Relaxed structures from a DFT study of the reaction SnCl4(g) → SnCl3* + Cl* (dissociative adsorption) at two neighbouring atoms of a step's edge (bare Si and bare Si) on otherwise H-covered Si(001)-2×1 with unrebonded SB steps

They can include metastable forms and reference structures, such as a clean host or a free molecule. Learned potentials proposed many of the starting structures, and made any amorphous part.

A slab (Cl4H98Si204Sn), relaxed in r2SCAN+rVV10 with the first 128 atoms held:
307
Lattice="15.3748 0 0 0 30.7495 0 0 0 27.5" pbc="T T F"
H 1.922 0.789 6
H 5.766 0.789 6
H 9.609 0.789 6
H 13.453 0.789 6
H 1.922 3.055 6
H 5.766 3.055 6
H 9.609 3.055 6
H 13.453 3.055 6
H 1.922 4.633 6
H 5.766 4.633 6
H 9.609 4.633 6
H 13.453 4.633 6
H 1.922 6.899 6
H 5.766 6.899 6
H 9.609 6.899 6
H 13.453 6.899 6
H 1.922 8.476 6
H 5.766 8.476 6
H 9.609 8.476 6
H 13.453 8.476 6
H 1.922 10.742 6
H 5.766 10.742 6
H 9.609 10.742 6
H 13.453 10.742 6
H 1.922 12.32 6
H 5.766 12.32 6
H 9.609 12.32 6
H 13.453 12.32 6
H 1.922 14.586 6
H 5.766 14.586 6
H 9.609 14.586 6
H 13.453 14.586 6
H 1.922 16.164 6
H 5.766 16.164 6
H 9.609 16.164 6
H 13.453 16.164 6
H 1.922 18.43 6
H 5.766 18.43 6
H 9.609 18.43 6
H 13.453 18.43 6
H 1.922 20.007 6
H 5.766 20.007 6
H 9.609 20.007 6
H 13.453 20.007 6
H 1.922 22.273 6
H 5.766 22.273 6
H 9.609 22.273 6
H 13.453 22.273 6
H 1.922 23.851 6
H 5.766 23.851 6
H 9.609 23.851 6
H 13.453 23.851 6
H 1.922 26.117 6
H 5.766 26.117 6
H 9.609 26.117 6
H 13.453 26.117 6
H 1.922 27.695 6
H 5.766 27.695 6
H 9.609 27.695 6
H 13.453 27.695 6
H 1.922 29.961 6
H 5.766 29.961 6
H 9.609 29.961 6
H 13.453 29.961 6
Si 1.922 1.922 6.968
Si 5.766 1.922 6.968
Si 9.609 1.922 6.968
Si 13.453 1.922 6.968
Si 1.922 5.766 6.968
Si 5.766 5.766 6.968
Si 9.609 5.766 6.968
Si 13.453 5.766 6.968
Si 1.922 9.609 6.968
Si 5.766 9.609 6.968
Si 9.609 9.609 6.968
Si 13.453 9.609 6.968
Si 1.922 13.453 6.968
Si 5.766 13.453 6.968
Si 9.609 13.453 6.968
Si 13.453 13.453 6.968
Si 1.922 17.297 6.968
Si 5.766 17.297 6.968
Si 9.609 17.297 6.968
Si 13.453 17.297 6.968
Si 1.922 21.14 6.968
Si 5.766 21.14 6.968
Si 9.609 21.14 6.968
Si 13.453 21.14 6.968
Si 1.922 24.984 6.968
Si 5.766 24.984 6.968
Si 9.609 24.984 6.968
Si 13.453 24.984 6.968
Si 1.922 28.828 6.968
Si 5.766 28.828 6.968
Si 9.609 28.828 6.968
Si 13.453 28.828 6.968
Si 0 1.922 8.327
Si 3.844 1.922 8.327
Si 7.687 1.922 8.327
Si 11.531 1.922 8.327
Si 0 5.766 8.327
Si 3.844 5.766 8.327
Si 7.687 5.766 8.327
Si 11.531 5.766 8.327
Si 0 9.609 8.327
Si 3.844 9.609 8.327
Si 7.687 9.609 8.327
Si 11.531 9.609 8.327
Si 0 13.453 8.327
Si 3.844 13.453 8.327
Si 7.687 13.453 8.327
Si 11.531 13.453 8.327
Si 0 17.297 8.327
Si 3.844 17.297 8.327
Si 7.687 17.297 8.327
Si 11.531 17.297 8.327
Si 0 21.14 8.327
Si 3.844 21.14 8.327
Si 7.687 21.14 8.327
Si 11.531 21.14 8.327
Si 0 24.984 8.327
Si 3.844 24.984 8.327
Si 7.687 24.984 8.327
Si 11.531 24.984 8.327
Si 0 28.828 8.327
Si 3.844 28.828 8.327
Si 7.687 28.828 8.327
Si 11.531 28.828 8.327
Si 0 0.001 9.624
Si 3.843 0.001 9.624
Si 7.687 0.001 9.624
Si 11.531 0.001 9.624
Si 3.841 7.685 9.624
Si 7.681 7.686 9.626
Si 11.532 7.684 9.622
Si 15.365 7.684 9.62
Si 0 3.839 9.738
Si 3.839 3.841 9.742
Si 7.685 3.839 9.739
Si 11.531 3.84 9.741
Si 3.865 11.515 9.725
Si 7.67 11.512 9.73
Si 11.544 11.516 9.724
Si 15.352 11.512 9.719
Si 3.871 15.368 9.693
Si 7.671 15.366 9.698
Si 11.543 15.366 9.695
Si 15.363 15.377 9.676
Si 3.877 19.221 9.679
Si 7.652 19.221 9.678
Si 11.575 19.223 9.674
Si 15.348 19.222 9.679
Si 3.864 23.066 9.685
Si 7.667 23.067 9.685
Si 11.554 23.067 9.685
Si 15.357 23.067 9.685
Si 3.86 26.924 9.713
Si 7.67 26.924 9.713
Si 11.549 26.924 9.713
Si 15.359 26.924 9.713
Si 1.921 0.019 10.932
Si 5.765 0.004 10.932
Si 9.609 0.017 10.931
Si 13.453 0.005 10.932
Si 9.609 7.649 10.922
Si 1.911 7.656 10.917
Si 5.758 7.682 10.94
Si 13.449 7.682 10.937
Si 9.617 19.237 10.932
Si 1.923 15.334 10.992
Si 9.603 15.31 11.032
Si 1.925 19.222 10.955
Si 1.923 23.112 10.994
Si 9.61 23.118 10.988
Si 9.609 26.999 11.047
Si 1.917 3.835 11.146
Si 5.762 3.835 11.142
Si 9.606 3.826 11.138
Si 13.456 3.835 11.142
Si 1.919 11.442 11.054
Si 9.609 11.421 11.08
Si 5.775 15.378 11.122
Si 13.462 15.411 11.08
Si 5.763 19.227 11.119
Si 13.462 19.237 11.116
Si 5.765 23.057 11.098
Si 13.456 23.061 11.097
Si 5.765 26.922 11.138
Si 13.454 26.924 11.138
Si 1.922 26.995 11.052
Si 5.77 11.503 11.171
Si 13.445 11.51 11.154
Si 9.625 17.314 12.242
Si 1.916 13.39 12.327
Si 1.929 17.29 12.269
Si 1.925 21.154 12.268
Si 9.613 21.163 12.262
Si 1.923 25.057 12.333
Si 9.61 25.063 12.328
Si 1.921 1.828 12.415
Si 5.765 1.823 12.409
Si 9.608 1.825 12.414
Si 13.453 1.823 12.41
Si 1.91 5.845 12.401
Si 5.757 5.847 12.4
Si 9.605 5.829 12.394
Si 13.456 5.847 12.397
Si 9.616 9.45 12.406
Si 1.906 9.472 12.379
Si 5.75 9.486 12.446
Si 13.437 9.49 12.433
Si 9.618 13.339 12.41
Si 1.922 28.949 12.4
Si 5.765 28.935 12.408
Si 9.609 28.949 12.4
Si 13.453 28.936 12.408
Si 5.754 13.468 12.545
Si 13.481 13.51 12.463
Si 5.759 17.308 12.517
Si 13.471 17.318 12.507
Si 5.766 21.151 12.52
Si 13.459 21.157 12.519
Si 5.765 24.962 12.493
Si 13.456 24.964 12.494
Si -0.001 1.209 13.629
Si 3.844 1.21 13.628
Si 7.686 1.21 13.628
Si 11.532 1.21 13.627
Si 3.832 6.449 13.613
Si 7.685 6.435 13.612
Si 11.527 6.425 13.606
Si 15.369 6.468 13.623
Si 7.694 8.838 13.611
Si 11.522 8.824 13.642
Si 3.802 8.853 13.62
Si 15.372 8.88 13.625
Si 0 29.547 13.624
Si 3.843 29.548 13.624
Si 7.687 29.548 13.624
Si 11.53 29.549 13.624
Si 7.81 17.382 13.712
Si 11.438 17.374 13.729
Si 0.073 13.492 13.771
Si 3.742 13.484 13.788
Si 11.518 13.595 13.761
Si 0.118 17.306 13.761
Si 3.734 17.302 13.771
Si 0.114 21.147 13.761
Si 3.735 21.146 13.762
Si 7.801 21.176 13.755
Si 11.425 21.179 13.753
Si 0.073 24.963 13.769
Si 3.774 24.962 13.768
Si 7.759 24.981 13.762
Si 11.462 24.982 13.762
Si 7.756 13.578 13.854
H 0.074 12.267 14.628
H 3.686 12.262 14.641
H 0.091 26.181 14.638
H 3.757 26.181 14.637
H 7.775 26.208 14.62
H 11.444 26.209 14.619
H 3.847 1.739 15.024
H 7.685 1.739 15.024
H 11.533 1.74 15.023
H 15.371 1.739 15.024
H 3.83 5.918 15.008
H 7.687 5.91 15.009
H 11.528 5.886 14.998
H 15.37 5.932 15.017
H 3.685 9.334 15.019
H 7.763 9.32 15.014
H 0.025 9.409 15.019
Si 0.712 15.398 15.003
Si 3.123 15.398 15.014
Si 8.448 15.535 14.983
Si 10.848 15.491 14.978
Si 0.721 19.227 14.98
Si 3.128 19.227 14.982
Si 8.415 19.268 14.973
Si 10.82 19.27 14.973
Si 0.719 23.057 14.997
Si 3.13 23.056 14.997
Si 8.406 23.082 14.994
Si 10.816 23.083 14.995
H 0.007 29.016 15.019
H 3.835 29.017 15.019
H 7.694 29.018 15.019
H 11.523 29.019 15.019
H 11.496 9.254 15.064
Cl 11.699 12.036 15.126
Sn 7.484 12.117 16.057
Cl 5.581 10.758 16.195
H 0.164 15.418 16.391
H 3.663 15.412 16.404
H 11.397 15.469 16.364
H 7.926 15.608 16.37
H 0.181 19.223 16.372
H 3.664 19.227 16.375
H 7.867 19.231 16.361
H 11.365 19.242 16.362
H 0.181 23.034 16.389
H 3.667 23.035 16.389
H 7.867 23.049 16.385
H 11.356 23.05 16.386
Cl 9.14 10.798 17.046
Cl 6.948 13.558 17.837
